Relaxed structures from a DFT study of Ge on Se's site in free-standing monolayer 1T-PtSe2

They can include metastable forms and reference structures, such as a clean host or a free molecule. Learned potentials proposed many of the starting structures, and made any amorphous part.

A slab (GePt25Se49, charge +2), relaxed in r2SCAN+rVV10:
75
Lattice="18.4222 0 0 -9.2111 15.9541 0 0 0 19" pbc="T T F"
Se 16.553 1.049 7.811
Se 1.832 1.059 7.851
Se 5.52 1.063 7.933
Se 12.891 1.062 7.935
Se -0.009 4.248 7.852
Se 1.839 7.44 7.934
Se 5.523 13.824 7.936
Se 9.208 1.064 7.963
Se 3.641 4.23 7.968
Se 11.083 4.242 8.002
Se 14.756 4.238 7.972
Se 7.363 4.25 7.973
Se -1.845 7.439 7.955
Se 5.52 7.443 7.974
Se 12.919 7.444 8.007
Se 9.221 7.452 7.992
Se -3.688 10.634 7.992
Se -0.007 10.632 7.971
Se 3.683 10.634 7.963
Se 7.373 10.669 8.004
Se 11.063 10.658 8.007
Se -5.534 13.828 7.955
Se -1.85 13.823 7.971
Se 1.834 13.822 7.962
Se 9.206 13.851 7.972
Pt 3.667 0.018 9.238
Pt -0.018 0.149 9.203
Pt -1.723 3.1 9.203
Pt 1.779 3.154 9.185
Pt 0.007 6.358 9.239
Pt 5.52 15.951 9.232
Pt 7.358 0.005 9.28
Pt 11.051 0 9.279
Pt 5.493 3.192 9.268
Pt 9.212 3.19 9.297
Pt 12.928 3.191 9.287
Pt -3.654 6.339 9.301
Pt 3.669 6.352 9.269
Pt 7.366 6.38 9.3
Pt 11.064 6.378 9.315
Pt -5.522 9.576 9.329
Pt -1.842 9.561 9.298
Pt 1.84 9.561 9.28
Pt 5.526 9.574 9.297
Pt 9.213 9.584 9.315
Pt -7.391 12.811 9.301
Pt -3.694 12.77 9.298
Pt -0.006 12.76 9.294
Pt 3.683 12.762 9.279
Pt 7.385 12.791 9.288
Se 3.595 2.129 10.574
Se 7.342 2.142 10.592
Se 11.075 2.129 10.608
Se 14.849 2.069 10.629
Se -1.768 5.223 10.59
Se 1.799 5.24 10.575
Se 5.512 5.31 10.615
Se 9.207 5.319 10.63
Se 12.917 5.299 10.639
Se -3.672 8.475 10.627
Se 0.007 8.468 10.597
Se 3.684 8.478 10.593
Se 7.368 8.505 10.631
Se 11.045 8.504 10.64
Se -5.55 11.727 10.627
Se -1.85 11.695 10.621
Se 1.847 11.69 10.608
Se 5.539 11.718 10.61
Se 9.205 11.728 10.64
Se -3.716 14.917 10.597
Se -0.006 14.9 10.607
Se 3.698 14.899 10.591
Se -7.414 15.003 10.59
Se 7.374 15.018 10.63
Ge -0.823 1.652 11.189

A slab (GePt25Se49, charge +2), relaxed in r2SCAN+rVV10:
75
Lattice="18.4222 0 0 -9.2111 15.9541 0 0 0 19" pbc="T T F"
Se 1.861 1.052 7.9
Se 16.561 1.052 7.899
Se 0 4.276 7.899
Se 12.891 1.068 8.05
Se 5.532 1.068 8.051
Se 9.211 1.068 8.102
Se 3.661 4.241 8.087
Se 7.359 4.247 8.132
Se 11.064 4.247 8.132
Se 14.762 4.241 8.085
Se -1.848 7.447 8.05
Se 1.849 7.447 8.051
Se 5.516 7.44 8.132
Se 9.212 7.445 8.145
Se 12.908 7.44 8.132
Se -3.688 10.633 8.102
Se 0 10.636 8.088
Se 3.689 10.633 8.102
Se 7.369 10.649 8.132
Se 11.055 10.649 8.132
Se -5.528 13.82 8.051
Se -1.841 13.826 8.088
Se 1.842 13.826 8.088
Se 5.529 13.82 8.05
Se 9.212 13.854 8.086
Pt 3.667 0.01 9.33
Pt 14.755 0.01 9.329
Pt 0 0.172 9.283
Pt -1.692 3.104 9.282
Pt 1.694 3.105 9.282
Pt 0.001 6.361 9.33
Pt 7.36 0.004 9.406
Pt 11.063 0.004 9.406
Pt 5.477 3.187 9.406
Pt 9.212 3.186 9.446
Pt 12.947 3.186 9.405
Pt -3.655 6.339 9.405
Pt 3.656 6.34 9.406
Pt -5.522 9.575 9.447
Pt -1.841 9.562 9.406
Pt 1.842 9.562 9.406
Pt 5.523 9.575 9.446
Pt -7.39 12.809 9.406
Pt -3.692 12.769 9.406
Pt 0 12.763 9.415
Pt 3.693 12.769 9.406
Pt 7.391 12.809 9.405
Pt 7.36 6.376 9.457
Pt 11.064 6.376 9.457
Pt 9.212 9.583 9.457
Se 3.558 2.105 10.683
Se 7.331 2.131 10.735
Se 11.093 2.131 10.735
Se 14.865 2.103 10.683
Se -1.758 5.219 10.683
Se 1.759 5.219 10.683
Se -3.668 8.473 10.735
Se 0.001 8.461 10.706
Se 3.669 8.473 10.735
Se -5.549 11.731 10.735
Se -1.85 11.695 10.733
Se 1.851 11.695 10.733
Se 5.55 11.731 10.735
Se -3.726 14.914 10.706
Se 0 14.9 10.732
Se 3.726 14.914 10.706
Se -7.412 15.012 10.684
Se 7.412 15.012 10.683
Se 5.493 5.298 10.761
Se 9.212 5.316 10.779
Se 12.931 5.298 10.76
Se 7.368 8.509 10.779
Se 11.055 8.509 10.779
Se 9.211 11.739 10.761
Ge -0.001 2.127 11.101

A slab (GePt25Se49, charge +2, net moment 2 μB), relaxed in r2SCAN+rVV10:
75
Lattice="18.4222 0 0 -9.2111 15.9541 0 0 0 19" pbc="T T F"
Se 7.382 4.245 8.146
Se 11.047 4.245 8.147
Se 3.777 4.303 8.113
Se 14.653 4.303 8.115
Se 9.215 7.442 8.125
Se 5.53 7.454 8.145
Se 12.9 7.454 8.146
Se 7.362 10.628 8.146
Se 11.067 10.629 8.146
Se 9.215 13.721 8.115
Se 5.522 1.045 8.204
Se 9.215 1.044 8.191
Se 12.908 1.045 8.204
Se -1.821 7.443 8.203
Se 1.828 7.443 8.202
Se -3.666 10.642 8.19
Se 0.004 10.638 8.209
Se 3.674 10.642 8.19
Se -5.514 13.839 8.204
Se -1.835 13.822 8.21
Se 1.842 13.822 8.21
Se 5.521 13.84 8.204
Se 1.847 1.06 8.254
Se 16.584 1.059 8.254
Se 0.005 4.252 8.253
Pt 5.543 3.196 9.494
Pt 9.215 3.185 9.493
Pt 12.887 3.197 9.495
Pt 3.702 6.386 9.492
Pt 7.376 6.381 9.46
Pt 11.053 6.381 9.461
Pt 14.728 6.386 9.494
Pt -5.52 9.572 9.492
Pt -1.837 9.572 9.529
Pt 1.845 9.572 9.529
Pt 5.527 9.571 9.492
Pt 9.215 9.566 9.46
Pt 7.374 12.745 9.494
Pt 11.056 12.745 9.495
Pt -3.678 12.76 9.53
Pt 0.004 12.761 9.538
Pt 3.685 12.76 9.53
Pt -1.837 15.949 9.53
Pt 1.844 15.949 9.53
Pt 1.925 3.233 9.585
Pt 16.506 3.233 9.584
Pt 0.004 6.388 9.563
Pt -5.515 15.946 9.566
Pt 5.523 15.947 9.565
Pt 9.215 15.859 9.586
Ge 0.005 2.124 10.452
Se 7.374 2.139 10.833
Se 11.056 2.139 10.833
Se 5.55 5.327 10.815
Se 9.214 5.327 10.797
Se 12.879 5.327 10.817
Se -3.694 8.5 10.832
Se 3.701 8.5 10.831
Se 7.382 8.5 10.796
Se 11.047 8.501 10.796
Se -5.534 11.688 10.833
Se 5.542 11.688 10.832
Se 9.215 11.673 10.817
Se 3.736 2.14 10.886
Se 14.695 2.14 10.885
Se -1.875 5.349 10.884
Se 1.883 5.349 10.884
Se 0.004 8.516 10.867
Se -1.844 11.694 10.858
Se 1.851 11.694 10.858
Se -7.354 14.839 10.887
Se 7.362 14.838 10.886
Se -3.672 14.883 10.869
Se 0.004 14.894 10.859
Se 3.68 14.883 10.868

A slab (GePt25Se49, charge +2, net moment 4 μB), relaxed in r2SCAN+rVV10:
75
Lattice="18.4222 0 0 -9.2111 15.9541 0 0 0 19" pbc="T T F"
Se 3.774 4.305 8.114
Se 14.643 4.308 8.124
Se 9.211 13.716 8.129
Se 5.515 1.047 8.189
Se 1.823 1.069 8.247
Se 9.218 1.053 8.191
Se 12.92 1.056 8.203
Se -0.003 4.235 8.241
Se 7.379 4.242 8.187
Se 11.043 4.242 8.192
Se -1.842 7.443 8.181
Se 1.827 7.445 8.18
Se 9.2 7.436 8.186
Se 5.527 7.457 8.184
Se 12.876 7.451 8.183
Se -3.697 10.632 8.181
Se -0.005 10.641 8.175
Se 3.686 10.647 8.186
Se 7.358 10.63 8.192
Se 11.048 10.617 8.186
Se -5.532 13.83 8.189
Se -1.844 13.82 8.18
Se 1.85 13.83 8.186
Se 5.536 13.848 8.203
Se 16.606 1.077 8.26
Pt 11.068 0.002 9.525
Pt 5.518 3.19 9.501
Pt 9.211 3.178 9.533
Pt 12.905 3.198 9.515
Pt -0.005 6.392 9.526
Pt 3.682 6.377 9.495
Pt 7.36 6.374 9.516
Pt 11.044 6.376 9.515
Pt 14.726 6.382 9.497
Pt -1.844 9.58 9.503
Pt 1.842 9.582 9.505
Pt 5.519 9.578 9.528
Pt 9.203 9.563 9.516
Pt 12.892 9.571 9.519
Pt -3.683 12.761 9.51
Pt 0.008 12.771 9.509
Pt 3.695 12.775 9.522
Pt 7.381 12.764 9.516
Pt 11.045 12.753 9.504
Pt -5.526 15.946 9.537
Pt -1.839 15.949 9.515
Pt 14.75 0.005 9.558
Pt -1.849 3.203 9.582
Pt 1.849 3.196 9.569
Pt 9.216 15.942 9.588
Ge 0.003 2.131 10.831
Se 7.353 2.129 10.847
Se 5.518 5.316 10.841
Se 12.892 5.328 10.845
Se -3.677 8.508 10.835
Se 0.002 8.526 10.837
Se 3.677 8.499 10.84
Se 7.367 8.502 10.849
Se 11.048 8.505 10.845
Se -5.527 11.707 10.84
Se -1.834 11.707 10.837
Se 1.855 11.707 10.842
Se 9.216 11.688 10.847
Se -3.674 14.886 10.848
Se 0.01 14.901 10.847
Se 3.693 2.126 10.866
Se 11.071 2.135 10.856
Se 14.732 2.139 10.884
Se -1.853 5.342 10.863
Se 1.844 5.332 10.859
Se 9.205 5.32 10.851
Se 5.541 11.711 10.853
Se -7.357 14.869 10.872
Se 3.692 14.895 10.865
Se 7.374 14.878 10.886

A slab (GePt25Se49), relaxed in r2SCAN+rVV10:
75
Lattice="18.4222 0 0 -9.2111 15.9541 0 0 0 19" pbc="T T F"
Se 3.8 4.318 8.129
Se 14.628 4.318 8.129
Se 9.214 13.695 8.129
Se 1.848 1.061 8.248
Se 5.531 1.057 8.219
Se 9.214 1.058 8.216
Se 12.897 1.057 8.22
Se 16.58 1.061 8.249
Se 0.003 4.257 8.249
Se 7.388 4.252 8.194
Se 11.04 4.252 8.194
Se -1.836 7.448 8.219
Se 1.841 7.448 8.219
Se 9.214 7.444 8.181
Se 5.537 7.458 8.193
Se 12.891 7.458 8.193
Se -3.678 10.637 8.215
Se 0.003 10.638 8.216
Se 3.684 10.637 8.215
Se 7.363 10.621 8.193
Se 11.065 10.621 8.193
Se -5.519 13.827 8.219
Se -1.837 13.824 8.216
Se 1.843 13.824 8.217
Se 5.524 13.827 8.219
Pt 5.553 3.196 9.524
Pt 9.214 3.19 9.53
Pt 12.874 3.196 9.525
Pt 3.705 6.398 9.524
Pt 7.378 6.384 9.511
Pt 11.05 6.384 9.511
Pt 14.723 6.398 9.524
Pt -5.524 9.571 9.53
Pt -1.839 9.574 9.542
Pt 1.845 9.574 9.542
Pt 5.53 9.571 9.53
Pt 9.214 9.564 9.511
Pt 7.366 12.738 9.524
Pt 11.062 12.738 9.524
Pt -3.679 12.761 9.542
Pt 0.003 12.762 9.543
Pt 3.684 12.761 9.543
Pt -1.837 15.951 9.542
Pt 1.843 15.951 9.543
Pt 1.91 3.227 9.558
Pt 16.518 3.227 9.558
Pt 0.003 6.39 9.558
Pt -5.516 15.948 9.558
Pt 5.521 15.948 9.558
Pt 9.214 15.877 9.557
Ge 0.003 2.125 10.446
Se 5.545 5.326 10.842
Se 9.214 5.322 10.843
Se 12.883 5.326 10.842
Se 7.376 8.505 10.843
Se 11.052 8.505 10.842
Se 9.214 11.68 10.842
Se 3.726 2.144 10.863
Se 7.375 2.124 10.867
Se 11.053 2.124 10.868
Se 14.702 2.144 10.864
Se -1.874 5.342 10.863
Se 1.88 5.342 10.863
Se -3.682 8.511 10.867
Se 0.003 8.515 10.87
Se 3.687 8.511 10.867
Se -5.521 11.696 10.867
Se -1.839 11.699 10.868
Se 1.844 11.699 10.868
Se 5.526 11.696 10.867
Se -7.362 14.847 10.863
Se 7.368 14.847 10.863
Se -3.676 14.886 10.871
Se 0.003 14.889 10.868
Se 3.681 14.886 10.871

A slab (GePt25Se49, net moment 2 μB), relaxed in r2SCAN+rVV10:
75
Lattice="18.4222 0 0 -9.2111 15.9541 0 0 0 19" pbc="T T F"
Se 3.796 4.321 8.131
Se 14.64 4.313 8.14
Se 9.21 13.68 8.12
Se 5.508 1.065 8.229
Se 9.211 1.065 8.227
Se 12.911 1.062 8.226
Se 7.387 4.24 8.219
Se 11.046 4.242 8.22
Se -0.002 4.265 8.24
Se 5.543 7.448 8.197
Se 9.218 7.429 8.2
Se 12.89 7.447 8.203
Se -1.841 7.455 8.203
Se 1.846 7.457 8.201
Se -3.688 10.641 8.211
Se -0.001 10.648 8.205
Se 3.69 10.64 8.206
Se 7.366 10.612 8.196
Se 11.067 10.614 8.202
Se -5.534 13.838 8.223
Se -1.847 13.836 8.214
Se 1.843 13.835 8.212
Se 5.531 13.832 8.217
Se 1.801 1.086 8.284
Se 16.607 1.08 8.274
Pt 7.362 0.004 9.546
Pt 11.059 0.001 9.545
Pt 5.521 3.2 9.537
Pt 12.909 3.196 9.536
Pt -3.684 6.384 9.522
Pt 0.004 6.404 9.536
Pt 3.696 6.395 9.518
Pt 7.375 6.375 9.529
Pt 11.057 6.374 9.533
Pt -5.521 9.566 9.537
Pt -1.841 9.581 9.531
Pt 1.844 9.583 9.528
Pt 5.529 9.566 9.529
Pt 9.215 9.557 9.52
Pt 7.365 12.734 9.523
Pt 11.054 12.739 9.527
Pt -3.688 12.768 9.538
Pt -0.001 12.771 9.535
Pt 3.686 12.765 9.535
Pt 3.669 0.003 9.566
Pt -1.838 3.221 9.566
Pt 1.839 3.233 9.572
Pt 9.215 3.184 9.558
Pt 5.537 15.95 9.561
Pt 9.201 15.905 9.592
Ge 0.031 2.06 10.766
Se 7.372 8.502 10.85
Se 9.21 11.677 10.842
Se 3.677 2.147 10.877
Se 7.359 2.127 10.878
Se 11.073 2.125 10.877
Se 14.755 2.134 10.88
Se -1.836 5.34 10.866
Se 5.526 5.329 10.855
Se 9.215 5.319 10.868
Se 12.905 5.322 10.862
Se 1.855 5.353 10.861
Se -3.671 8.503 10.861
Se 0.003 8.529 10.857
Se 3.678 8.512 10.858
Se 11.057 8.501 10.855
Se -5.52 11.693 10.866
Se -1.842 11.704 10.858
Se 1.842 11.704 10.856
Se 5.52 11.692 10.862
Se -7.372 14.842 10.874
Se 7.362 14.835 10.871
Se -3.689 14.89 10.869
Se 0 14.895 10.864
Se 3.686 14.885 10.868

A slab (GePt25Se49, charge +1, net moment 1 μB), relaxed in r2SCAN+rVV10:
75
Lattice="18.4222 0 0 -9.2111 15.9541 0 0 0 19" pbc="T T F"
Se 3.777 4.314 8.131
Se 14.643 4.314 8.115
Se 9.21 13.713 8.13
Se 9.209 1.05 8.218
Se 5.511 1.056 8.23
Se 12.904 1.05 8.215
Se 16.578 1.071 8.25
Se 7.384 4.235 8.182
Se 11.047 4.238 8.177
Se -0.002 4.282 8.236
Se 5.54 7.449 8.163
Se 9.22 7.429 8.151
Se -1.831 7.462 8.201
Se 1.837 7.464 8.2
Se 12.896 7.45 8.167
Se -3.676 10.649 8.207
Se 3.68 10.644 8.198
Se 7.367 10.616 8.161
Se 11.071 10.621 8.17
Se -0.001 10.653 8.215
Se -5.526 13.843 8.224
Se -1.846 13.834 8.226
Se 1.837 13.83 8.219
Se 5.519 13.832 8.208
Se 1.827 1.078 8.264
Pt 11.056 -0.001 9.545
Pt 5.533 3.203 9.522
Pt 9.217 3.182 9.527
Pt 12.9 3.196 9.51
Pt -3.689 6.391 9.501
Pt 0.005 6.41 9.547
Pt 3.704 6.406 9.502
Pt 7.381 6.374 9.486
Pt 11.058 6.373 9.488
Pt -5.52 9.565 9.511
Pt -1.841 9.584 9.536
Pt 1.844 9.586 9.532
Pt 5.531 9.566 9.5
Pt 9.218 9.553 9.479
Pt 7.361 12.724 9.503
Pt 11.055 12.733 9.514
Pt -3.687 12.767 9.546
Pt -0.002 12.771 9.549
Pt 3.683 12.762 9.535
Pt 3.676 0.001 9.577
Pt 7.363 0.003 9.552
Pt 16.533 3.241 9.563
Pt 1.892 3.26 9.573
Pt 5.525 15.944 9.56
Pt 9.196 15.859 9.576
Ge 0.021 2.088 10.464
Se 5.541 5.338 10.831
Se 9.219 5.323 10.827
Se 12.896 5.325 10.833
Se -3.683 8.5 10.847
Se 3.693 8.514 10.842
Se 7.38 8.497 10.811
Se 11.053 8.493 10.817
Se 5.529 11.682 10.843
Se 9.207 11.66 10.821
Se 7.367 2.14 10.863
Se 11.07 2.136 10.857
Se 14.726 2.137 10.877
Se 3.706 2.155 10.885
Se -1.856 5.35 10.869
Se 1.877 5.369 10.866
Se 0.004 8.528 10.866
Se -5.531 11.683 10.853
Se -1.847 11.702 10.87
Se 1.846 11.703 10.866
Se -7.374 14.828 10.877
Se 7.357 14.817 10.867
Se -3.69 14.891 10.881
Se 0 14.9 10.874
Se 3.685 14.883 10.871

A slab (GePt25Se49, charge +2, net moment 2 μB), relaxed in HSE06:
75
Lattice="18.4601 0 0 -9.23 15.9869 0 0 0 19" pbc="T T F"
Se 3.792 4.318 8.143
Se 14.673 4.318 8.141
Se 9.231 7.46 8.146
Se 9.232 13.741 8.143
Se 5.534 1.05 8.234
Se 9.232 1.046 8.224
Se 12.93 1.05 8.231
Se 7.399 4.257 8.173
Se 11.064 4.257 8.171
Se -1.828 7.462 8.231
Se 1.832 7.46 8.233
Se 5.542 7.474 8.174
Se 12.921 7.474 8.171
Se 7.374 10.648 8.174
Se 11.089 10.648 8.173
Se -3.674 10.666 8.224
Se 0.002 10.661 8.243
Se 3.679 10.666 8.225
Se -5.526 13.867 8.233
Se -1.84 13.852 8.244
Se 1.844 13.852 8.243
Se 5.531 13.868 8.233
Se 1.849 1.064 8.264
Se 16.617 1.068 8.267
Se 0 4.26 8.267
Pt 5.561 3.208 9.5
Pt 9.232 3.194 9.5
Pt 12.902 3.208 9.497
Pt 3.715 6.405 9.5
Pt 7.393 6.398 9.465
Pt 11.071 6.398 9.463
Pt 14.749 6.407 9.497
Pt -5.534 9.593 9.5
Pt -1.843 9.593 9.54
Pt 1.847 9.593 9.54
Pt 5.537 9.593 9.502
Pt 9.232 9.583 9.465
Pt -3.687 12.788 9.541
Pt 3.692 12.789 9.54
Pt 7.387 12.765 9.5
Pt 11.078 12.764 9.5
Pt -1.842 15.983 9.542
Pt 1.847 15.983 9.54
Pt 1.932 3.243 9.565
Pt 16.526 3.249 9.568
Pt 0.001 6.399 9.565
Pt 0.002 12.788 9.551
Pt 9.234 15.89 9.565
Pt -5.53 15.983 9.566
Pt 5.535 15.984 9.565
Ge -0.004 2.134 10.408
Se 7.389 2.146 10.821
Se 11.076 2.146 10.819
Se 5.566 5.343 10.8
Se 9.233 5.342 10.779
Se 12.898 5.343 10.797
Se -3.705 8.519 10.819
Se 3.708 8.519 10.821
Se 7.398 8.518 10.781
Se 11.067 8.518 10.779
Se -5.548 11.712 10.821
Se -1.849 11.719 10.848
Se 1.855 11.719 10.848
Se 5.553 11.714 10.821
Se 9.232 11.693 10.8
Se 0.003 14.927 10.848
Se 3.735 2.152 10.857
Se 14.725 2.153 10.859
Se -1.886 5.356 10.859
Se 1.887 5.352 10.858
Se 0.002 8.527 10.852
Se -7.38 14.873 10.857
Se -3.687 14.918 10.854
Se 3.693 14.919 10.852
Se 7.385 14.875 10.858

A slab (GePt25Se49, charge +1, net moment 1 μB), relaxed in HSE06:
75
Lattice="18.4601 0 0 -9.23 15.9869 0 0 0 19" pbc="T T F"
Se 3.785 4.327 8.149
Se 14.671 4.327 8.147
Se 9.228 13.73 8.145
Se 5.522 1.061 8.248
Se 9.228 1.057 8.244
Se 12.933 1.061 8.247
Se 7.394 4.249 8.206
Se 11.063 4.249 8.206
Se -0.003 4.292 8.235
Se 9.229 7.446 8.172
Se -1.844 7.483 8.213
Se 1.839 7.483 8.213
Se 5.547 7.469 8.184
Se 12.909 7.469 8.185
Se 7.372 10.639 8.184
Se 11.085 10.639 8.185
Se -3.688 10.673 8.222
Se -0.003 10.68 8.23
Se 3.683 10.674 8.22
Se -5.536 13.868 8.238
Se -1.848 13.867 8.244
Se 1.842 13.867 8.243
Se 5.53 13.868 8.236
Se 1.833 1.073 8.269
Se 16.62 1.073 8.268
Pt 5.54 3.212 9.521
Pt 9.229 3.194 9.533
Pt 12.918 3.212 9.52
Pt 1.893 3.263 9.543
Pt 16.562 3.261 9.544
Pt -0.002 6.424 9.529
Pt 3.707 6.422 9.495
Pt 7.387 6.392 9.489
Pt 11.069 6.392 9.49
Pt 14.749 6.419 9.496
Pt -1.848 9.607 9.528
Pt 1.843 9.608 9.527
Pt 5.534 9.589 9.503
Pt 9.228 9.574 9.477
Pt 12.922 9.589 9.505
Pt 7.374 12.75 9.505
Pt -3.694 12.794 9.539
Pt -0.003 12.801 9.545
Pt 3.689 12.794 9.538
Pt 11.081 12.75 9.506
Pt 7.377 0.005 9.55
Pt 11.078 0.005 9.55
Pt 9.225 15.87 9.555
Pt -5.548 15.985 9.568
Pt 5.542 15.984 9.567
Ge 0 2.072 10.412
Se 7.373 2.146 10.842
Se 11.084 2.146 10.842
Se 9.228 5.34 10.809
Se 12.913 5.349 10.812
Se -1.871 5.368 10.828
Se 1.868 5.37 10.826
Se 5.543 5.35 10.81
Se -3.696 8.529 10.82
Se -0.002 8.543 10.833
Se 3.692 8.53 10.819
Se 7.387 8.518 10.791
Se 11.068 8.518 10.792
Se -5.54 11.707 10.827
Se -1.851 11.728 10.842
Se 1.846 11.728 10.841
Se 5.534 11.707 10.825
Se 9.227 11.684 10.795
Se -7.387 14.848 10.845
Se 7.379 14.847 10.844
Se 3.696 2.157 10.854
Se 14.759 2.154 10.855
Se -3.7 14.921 10.853
Se -0.002 14.932 10.851
Se 3.695 14.921 10.853

A slab (GePt25Se49), relaxed in HSE06:
75
Lattice="18.4601 0 0 -9.23 15.9869 0 0 0 19" pbc="T T F"
Se 3.813 4.333 8.148
Se 14.648 4.333 8.148
Se 9.23 13.716 8.149
Se 5.543 1.061 8.241
Se 9.23 1.061 8.243
Se 12.917 1.061 8.24
Se 7.403 4.264 8.22
Se 11.057 4.264 8.219
Se -1.845 7.468 8.24
Se 1.844 7.468 8.24
Se 5.548 7.477 8.22
Se 9.23 7.461 8.209
Se 12.912 7.477 8.22
Se 7.375 10.641 8.22
Se 11.085 10.641 8.221
Se -3.688 10.66 8.244
Se 0 10.662 8.243
Se 3.688 10.66 8.244
Se -5.531 13.853 8.241
Se -1.843 13.854 8.243
Se 1.843 13.853 8.243
Se 5.531 13.853 8.241
Se 1.853 1.062 8.252
Se 16.608 1.062 8.252
Se 0 4.271 8.251
Pt 1.919 3.24 9.529
Pt 5.565 3.205 9.524
Pt 9.23 3.198 9.536
Pt 12.895 3.205 9.523
Pt 16.54 3.241 9.529
Pt 3.712 6.415 9.524
Pt 7.391 6.399 9.517
Pt 11.069 6.399 9.516
Pt 14.748 6.415 9.524
Pt -5.538 9.592 9.537
Pt -1.845 9.595 9.547
Pt 1.845 9.595 9.547
Pt 5.538 9.592 9.537
Pt 9.23 9.584 9.517
Pt -3.689 12.789 9.547
Pt 0 12.79 9.549
Pt 3.689 12.789 9.547
Pt 7.377 12.762 9.525
Pt 11.083 12.762 9.525
Pt 9.23 15.902 9.53
Pt -1.844 15.985 9.547
Pt 1.844 15.985 9.546
Pt 0 6.404 9.551
Pt -5.531 15.983 9.552
Pt 5.531 15.983 9.551
Ge 0 2.132 10.38
Se 11.073 2.129 10.85
Se 3.726 2.152 10.831
Se 14.734 2.152 10.83
Se -1.881 5.349 10.831
Se 1.88 5.349 10.831
Se 5.552 5.337 10.822
Se 9.23 5.333 10.827
Se 12.908 5.337 10.821
Se 0 8.529 10.85
Se 7.388 8.524 10.827
Se 11.072 8.524 10.827
Se 9.23 11.707 10.823
Se -7.384 14.882 10.832
Se 3.69 14.92 10.85
Se 7.384 14.882 10.831
Se 7.388 2.129 10.85
Se -3.691 8.531 10.851
Se 3.691 8.531 10.851
Se -5.534 11.722 10.851
Se -1.845 11.724 10.852
Se 1.846 11.724 10.852
Se 5.534 11.722 10.851
Se -3.69 14.92 10.85
Se 0 14.921 10.852

A slab (GePt25Se49, net moment 2 μB), relaxed in HSE06:
75
Lattice="18.4601 0 0 -9.23 15.9869 0 0 0 19" pbc="T T F"
Se 9.229 13.695 8.137
Se 3.799 4.332 8.163
Se 7.397 4.253 8.247
Se 11.063 4.255 8.244
Se 14.66 4.33 8.16
Se 9.232 7.446 8.223
Se -1.849 7.475 8.224
Se 1.849 7.476 8.224
Se 5.554 7.466 8.221
Se 12.909 7.466 8.224
Se 7.377 10.633 8.219
Se 11.087 10.635 8.224
Se -3.697 10.667 8.236
Se -0.002 10.674 8.229
Se 3.695 10.665 8.231
Se -5.545 13.868 8.248
Se -1.852 13.869 8.241
Se 1.845 13.868 8.238
Se 5.539 13.862 8.24
Se 1.808 1.089 8.305
Se 5.52 1.071 8.258
Se 9.227 1.07 8.255
Se 12.934 1.069 8.25
Se 16.642 1.085 8.292
Se -0.001 4.274 8.258
Pt 11.081 0.005 9.549
Pt 5.534 3.21 9.545
Pt 12.928 3.208 9.538
Pt -3.701 6.407 9.52
Pt 0.001 6.417 9.533
Pt 3.704 6.415 9.52
Pt 7.388 6.392 9.533
Pt 11.074 6.392 9.535
Pt -5.535 9.588 9.539
Pt -1.847 9.604 9.532
Pt 1.845 9.605 9.53
Pt 5.537 9.589 9.532
Pt 9.231 9.579 9.52
Pt -3.696 12.797 9.543
Pt -0.002 12.8 9.538
Pt 3.692 12.794 9.537
Pt 7.377 12.757 9.522
Pt 11.077 12.761 9.528
Pt 3.675 0.004 9.569
Pt 7.376 0.006 9.553
Pt 14.779 -0.001 9.559
Pt -1.851 3.234 9.552
Pt 1.851 3.243 9.563
Pt 9.231 3.194 9.564
Pt 9.222 15.92 9.57
Ge 0.023 2.045 10.736
Se 5.536 5.345 10.839
Se 12.926 5.34 10.841
Se -1.848 5.353 10.836
Se 1.856 5.366 10.836
Se -3.68 8.525 10.841
Se 0.001 8.546 10.834
Se 3.682 8.533 10.839
Se 7.384 8.523 10.831
Se 11.076 8.522 10.834
Se -5.53 11.716 10.85
Se -1.846 11.73 10.839
Se 1.844 11.731 10.837
Se 5.526 11.716 10.844
Se 9.227 11.702 10.819
Se -7.39 14.87 10.85
Se 0 14.928 10.847
Se 3.695 14.919 10.847
Se 7.378 14.865 10.843
Se 7.372 2.135 10.863
Se 11.093 2.134 10.859
Se 14.784 2.145 10.854
Se 3.681 2.153 10.861
Se 9.231 5.335 10.851
Se -3.698 14.922 10.853

A slab (GePt25Se49, charge -1, net moment 1 μB), relaxed in r2SCAN+rVV10:
75
Lattice="18.4222 0 0 -9.2111 15.9541 0 0 0 19" pbc="T T F"
Se 3.829 4.341 8.115
Se 14.588 4.341 8.115
Se 9.208 13.659 8.115
Se 5.524 1.069 8.223
Se 9.208 1.072 8.225
Se 12.893 1.069 8.223
Se 7.387 4.259 8.221
Se 11.03 4.259 8.221
Se -1.848 7.445 8.223
Se 1.843 7.445 8.223
Se 9.208 7.447 8.217
Se 5.537 7.464 8.221
Se 12.88 7.464 8.221
Se -3.693 10.634 8.224
Se -0.003 10.637 8.211
Se 3.688 10.634 8.224
Se 7.358 10.619 8.221
Se 11.059 10.618 8.22
Se -5.532 13.827 8.223
Se -1.846 13.829 8.211
Se 1.841 13.829 8.211
Se 5.527 13.827 8.223
Se 1.82 1.077 8.267
Se 16.597 1.077 8.267
Se -0.003 4.234 8.267
Pt 7.366 0.001 9.542
Pt 11.051 0.001 9.542
Pt 5.541 3.198 9.538
Pt 12.876 3.198 9.538
Pt 3.696 6.396 9.538
Pt 7.37 6.386 9.542
Pt 11.047 6.386 9.542
Pt 14.721 6.396 9.537
Pt -1.844 9.575 9.542
Pt 1.839 9.575 9.542
Pt 9.208 9.569 9.542
Pt 7.363 12.747 9.537
Pt 11.054 12.747 9.537
Pt -3.686 12.766 9.542
Pt -0.003 12.765 9.536
Pt 3.681 12.766 9.542
Pt 3.682 0.002 9.553
Pt 14.735 0.002 9.553
Pt 1.871 3.211 9.562
Pt 9.209 3.193 9.556
Pt 16.546 3.211 9.562
Pt -0.003 6.384 9.553
Pt 5.524 9.574 9.555
Pt 12.893 9.574 9.555
Pt 9.208 15.92 9.562
Ge -0.003 2.128 10.697
Se 3.703 2.143 10.859
Se 7.365 2.115 10.885
Se 11.052 2.115 10.885
Se 14.714 2.143 10.859
Se -1.867 5.331 10.859
Se 1.862 5.331 10.859
Se 5.529 5.322 10.86
Se 9.209 5.32 10.874
Se 12.888 5.323 10.86
Se -3.675 8.516 10.884
Se -0.003 8.518 10.867
Se 3.67 8.516 10.885
Se 7.366 8.511 10.873
Se 11.051 8.511 10.873
Se -5.518 11.709 10.884
Se -1.841 11.704 10.864
Se 1.836 11.704 10.864
Se 5.513 11.709 10.885
Se 9.208 11.696 10.859
Se -7.373 14.867 10.859
Se -3.681 14.889 10.867
Se -0.003 14.888 10.864
Se 3.676 14.889 10.867
Se 7.368 14.867 10.859
